Relaxed structures: P63/mcm Nb5N6(0001) on Fddd TiGe2(010)

1 cell of Nb5N6(0001) on 1 of TiGe2(010), with [2-1-10] along [100]; the film is strained by −3.0% and −3.5% in the plane and +2.5% along its normal. The learned potential PET-MAD placed the film on the substrate, for up to three pairs of terminations. DFT then relaxed up to 6 Å on each side of the interface, with the rest of the substrate held and the rest of the film rigid, and the same atoms of each slab alone.

The interface (12 Ge, 18 N, 15 Nb and 6 Ti atoms), relaxed in r2SCAN+rVV10:
51
Lattice="5.0156 0 0 2.5078 4.3698 0 0 0 43.2" pbc="T T F"
Ge 3.773 2.191 7.299
Ti 0.006 0.001 8.013
Ge 1.263 2.184 8.51
Ge 5.019 4.365 9.12
Ti 3.761 2.184 10.068
Ge 0.002 0 10.741
Ge 6.267 2.185 11.382
Ti 2.507 0.002 12.106
Ge 3.762 2.185 12.839
Ge 0 0 13.569
Ti 6.263 2.19 14.369
Ge 2.505 0.007 14.995
Ge 3.759 2.187 15.708
Ti 5.011 0.001 16.349
Ge 6.266 2.204 17.258
Ge 2.46 0.036 18.104
Ti 3.797 2.162 18.458
Ge 7.481 4.299 19.13
Nb 1.523 1.867 20.594
N 3.194 1.867 21.623
N 5.746 3.268 21.641
N 0.753 0.421 21.7
Nb 2.431 0.373 22.984
Nb 4.864 1.834 22.993
Nb 2.409 3.347 22.988
N 3.227 1.855 24.349
N 5.741 3.299 24.345
N 0.734 0.403 24.357
Nb 1.564 1.856 25.59
Nb 4.071 3.317 25.619
N 2.369 0.404 26.91
N 4.92 1.879 26.914
N 2.405 3.289 26.913
Nb 0.688 0.395 28.261
Nb 3.251 1.828 28.261
Nb 5.752 3.346 28.261
N 2.368 0.402 29.611
N 4.92 1.881 29.61
N 2.405 3.287 29.609
Nb 1.566 1.851 30.927
Nb 4.068 3.309 30.926
N 0.741 0.402 32.237
N 3.226 1.863 32.241
N 5.743 3.295 32.239
Nb 2.433 0.372 33.575
Nb 4.877 1.838 33.574
Nb 2.406 3.345 33.574
N 0.756 0.426 34.954
N 3.197 1.863 34.955
N 5.758 3.267 34.961
Nb 1.565 1.849 35.892

The strained slab of P63/mcm Nb5N6(0001) alone (18 N and 15 Nb atoms), relaxed in r2SCAN+rVV10:
33
Lattice="5.0156 0 0 2.5078 4.3698 0 0 0 28.8" pbc="T T F"
Nb 1.558 1.866 6.789
N 0.747 0.437 7.738
N 3.199 1.877 7.736
N 5.746 3.286 7.738
Nb 2.43 0.378 9.113
Nb 4.859 1.852 9.115
Nb 2.406 3.369 9.112
N 0.739 0.423 10.462
N 3.214 1.878 10.462
N 5.739 3.305 10.462
Nb 1.559 1.871 11.741
Nb 4.06 3.334 11.764
N 2.362 0.42 13.049
N 4.913 1.895 13.053
N 2.398 3.305 13.052
Nb 0.681 0.412 14.4
Nb 3.245 1.844 14.4
Nb 5.746 3.363 14.4
N 2.362 0.419 15.75
N 4.914 1.897 15.749
N 2.398 3.303 15.748
Nb 1.56 1.867 17.066
Nb 4.061 3.325 17.065
N 0.735 0.418 18.376
N 3.219 1.879 18.38
N 5.736 3.312 18.378
Nb 2.426 0.388 19.714
Nb 4.871 1.855 19.713
Nb 2.4 3.362 19.713
N 0.75 0.442 21.093
N 3.191 1.88 21.094
N 5.751 3.283 21.1
Nb 1.559 1.865 22.031
